Relaxed surfaces of Co4AlSi3 (Im-3m)

Miller indices refer to the conventional cell with roughly a = 5.5 Å. A slab's termination, or an adsorbate's site, needn't be the most stable one. Unless it was free, the lattice is the bulk crystal's, which may come from another functional.

A (110) slab (3 Al, 12 Co and 9 Si atoms, net moment 8.3 μB), relaxed in r2SCAN with the first 8 atoms held:
24
Lattice="4.7951 0 0 -1.5984 4.5208 0 0 0 23.8079" pbc="T T F"
Al 0 0 10.925
Co 2.398 0 10.925
Co -0.799 2.26 10.925
Si 1.598 2.26 10.925
Co 0.799 1.13 12.883
Si 3.197 1.13 12.883
Si 0 3.391 12.883
Co 2.398 3.391 12.883
Al 1.598 2.26 6.811
Si 0 0 6.98
Co 2.398 0 7.146
Co -0.799 2.26 7.146
Si 3.21 1.121 8.954
Co 0.815 1.153 9.005
Si -0.014 3.4 8.954
Co 2.382 3.368 9.005
Co 2.398 0 14.796
Co -0.799 2.26 14.796
Si 0 0 14.875
Al 1.598 2.26 14.878
Co 0.776 1.097 16.784
Si 3.179 1.143 16.809
Si 0.018 3.378 16.809
Co 2.421 3.424 16.784

A (321) slab (7 Al, 28 Co and 21 Si atoms, net moment 18.3 μB), relaxed in r2SCAN with the first 24 atoms held:
56
Lattice="4.7951 0 0 -1.5984 11.961 0 0 0 25.1184" pbc="T T F"
Al 0 2.563 10.709
Co 2.398 2.563 10.709
Co -0.799 8.544 10.709
Si 1.598 8.544 10.709
Co 0.799 0.427 11.449
Si 3.197 0.427 11.449
Si 0 6.408 11.449
Co 2.398 6.408 11.449
Co 0.799 4.272 12.189
Si 3.197 4.272 12.189
Al 0 10.252 12.189
Co 2.398 10.252 12.189
Si 1.598 2.136 12.929
Co 3.996 2.136 12.929
Co 0.799 8.116 12.929
Si 3.197 8.116 12.929
Si 0 0 13.669
Co 2.398 0 13.669
Co -0.799 5.981 13.669
Al 1.598 5.981 13.669
Si 0 3.845 14.409
Co 2.398 3.845 14.409
Co -0.799 9.825 14.409
Si 1.598 9.825 14.409
Si -0.027 1.213 7.111
Co 2.36 1.308 7.211
Al 1.578 11.041 7.579
Co -0.811 11.092 7.915
Si -0.001 8.937 8.419
Co 0.821 2.942 8.538
Si 3.223 3.009 8.484
Co 2.385 9.014 8.621
Al 3.207 6.789 9.006
Si 1.574 0.843 9.252
Co 3.965 0.806 9.32
Co 0.809 6.922 9.353
Si 1.584 4.747 9.836
Co 3.994 4.711 9.977
Co 0.806 10.695 10.008
Si 3.199 10.652 9.981
Co 0.81 1.715 15.092
Al 3.206 1.732 15.171
Co 2.399 7.689 15.15
Si 0.009 7.662 15.306
Co 2.433 11.543 15.792
Co 0.785 5.487 15.859
Si 3.185 5.583 15.922
Si 0.024 11.571 15.869
Co 0.796 9.517 16.5
Si 1.64 3.452 16.649
Co 4.037 3.456 16.598
Al 3.203 9.312 16.79
Si -0.036 1.31 17.344
Co 2.37 1.332 17.344
Si 1.632 11.118 18.012
Co -0.752 11.249 17.958

A (211) slab (5 Al, 20 Co and 15 Si atoms, net moment 12.7 μB), relaxed in r2SCAN:
40
Lattice="4.7951 0 0 0 7.8303 0 0 0 25.3221" pbc="T T F"
Si 4.742 1.937 7.105
Co 2.339 2.04 7.201
Al 3.186 7.761 7.956
Si 3.21 3.937 8.139
Co 0.811 3.873 8.209
Co 0.797 0.085 8.296
Si 1.59 5.877 9.101
Si 1.572 1.969 9.318
Co 3.991 5.874 9.267
Co 3.95 1.93 9.382
Co 2.386 3.93 10.436
Al 4.785 3.922 10.393
Co 2.412 7.799 10.404
Si 4.793 7.804 10.401
Si 3.18 1.95 11.54
Co 0.795 5.869 11.536
Si 3.196 5.874 11.501
Co 0.786 1.959 11.568
Si 1.598 3.929 12.661
Co 3.996 3.928 12.661
Al 1.598 7.815 12.661
Co 3.996 7.814 12.661
Si 0.016 1.95 13.782
Co 2.411 1.959 13.754
Si 0 5.874 13.821
Co 2.402 5.869 13.787
Co 0.811 3.93 14.887
Al 3.207 3.922 14.929
Co 0.785 7.799 14.918
Si 3.199 7.804 14.921
Co 4.041 1.93 15.94
Si 1.625 1.969 16.005
Co 4.001 5.874 16.055
Si 1.607 5.877 16.221
Co 2.399 0.085 17.026
Co 2.386 3.873 17.113
Si 4.782 3.937 17.183
Al 0.011 7.761 17.366
Co 0.858 2.04 18.121
Si 3.25 1.937 18.217

A (211) slab (5 Al, 20 Co and 15 Si atoms, net moment 14.3 μB), relaxed in r2SCAN with the first 16 atoms held:
40
Lattice="4.7951 0 0 0 7.8303 0 0 0 24.1919" pbc="T T F"
Co 0.799 1.958 10.401
Si 3.197 1.958 10.401
Co 0.799 5.873 10.401
Si 3.197 5.873 10.401
Al 1.598 0 11.531
Co 3.996 0 11.531
Si 1.598 3.915 11.531
Co 3.996 3.915 11.531
Si 0 1.958 12.661
Co 2.398 1.958 12.661
Si 0 5.873 12.661
Co 2.398 5.873 12.661
Co 0.799 0 13.791
Si 3.197 0 13.791
Co 0.799 3.915 13.791
Al 3.197 3.915 13.791
Al 3.139 0 6.93
Co 0.745 3.915 7.061
Si 3.138 3.915 7.054
Co 0.735 0 7.267
Si 1.582 1.966 7.993
Si 1.582 5.864 7.993
Co 3.965 1.967 8.18
Co 3.965 5.863 8.18
Co 2.421 0 9.293
Si 4.783 0 9.316
Co 2.383 3.915 9.318
Al 4.784 3.915 9.268
Si 1.614 1.947 14.908
Co 4.008 1.933 14.876
Si 1.614 5.884 14.908
Co 4.008 5.898 14.876
Co 2.369 0 16.002
Co 2.363 3.915 16.031
Si 4.723 3.915 16.099
Al 4.773 0 16.277
Co 0.876 2.079 17.048
Co 0.876 5.751 17.048
Si 3.247 1.967 17.145
Si 3.247 5.863 17.145

A (332) slab (9 Al, 36 Co and 27 Si atoms, net moment 23.1 μB), relaxed in r2SCAN with the first 28 atoms held:
72
Lattice="7.8303 0 0 0 9.1819 0 0 0 25.8246" pbc="T T F"
Co 0 3.756 11.142
Co 3.915 3.756 11.142
Si 0 8.347 11.142
Al 3.915 8.347 11.142
Co 1.958 0.417 11.732
Co 5.873 0.417 11.732
Si 1.958 5.008 11.732
Si 5.873 5.008 11.732
Al 0 1.669 12.322
Si 3.915 1.669 12.322
Co 0 6.26 12.322
Co 3.915 6.26 12.322
Co 1.958 2.922 12.912
Co 5.873 2.922 12.912
Si 1.958 7.512 12.912
Si 5.873 7.512 12.912
Si 0 4.174 13.503
Al 3.915 4.174 13.503
Co 0 8.765 13.503
Co 3.915 8.765 13.503
Si 1.958 0.835 14.093
Si 5.873 0.835 14.093
Co 1.958 5.426 14.093
Co 5.873 5.426 14.093
Co 0 2.087 14.683
Co 3.915 2.087 14.683
Al 0 6.678 14.683
Si 3.915 6.678 14.683
Co 5.784 8.79 7.302
Al 0.026 0.871 7.537
Si 3.913 0.881 7.688
Si 5.857 6.685 8.217
Co 1.971 2.047 8.392
Co 5.899 2.093 8.362
Al 3.92 3.447 8.534
Si 0.027 3.35 8.707
Co 3.988 7.984 8.876
Co 7.713 8.054 8.916
Si 1.963 9.099 9.235
Co 5.859 4.586 9.431
Si 5.843 0.048 9.465
Co 1.974 4.456 9.521
Al 0.049 5.827 9.706
Si 3.86 5.841 9.792
Co 0.012 1.261 10.015
Co 3.911 1.302 10.044
Co 1.946 7.085 10.531
Si 1.951 2.482 10.6
Si 5.883 2.531 10.56
Co 5.877 7.04 10.612
Co 1.962 7.934 15.216
Co 5.866 7.914 15.22
Si 5.876 3.344 15.266
Si 1.956 3.371 15.398
Si 0.013 9.166 15.839
Co 3.886 4.611 15.902
Co 7.827 4.59 15.852
Al 3.913 9.163 15.863
Co 5.902 1.226 16.303
Co 1.949 1.252 16.4
Si 1.926 5.827 16.487
Si 5.889 5.817 16.496
Si 3.884 2.46 17.034
Co 3.908 7.05 16.989
Co 7.818 7.111 17.013
Al 0.062 2.561 17.179
Co 5.766 3.669 17.496
Si 1.98 8.343 17.604
Si 5.844 8.353 17.594
Co 7.802 0.307 18.071
Co 3.961 0.414 18.156
Si 5.922 1.621 18.636
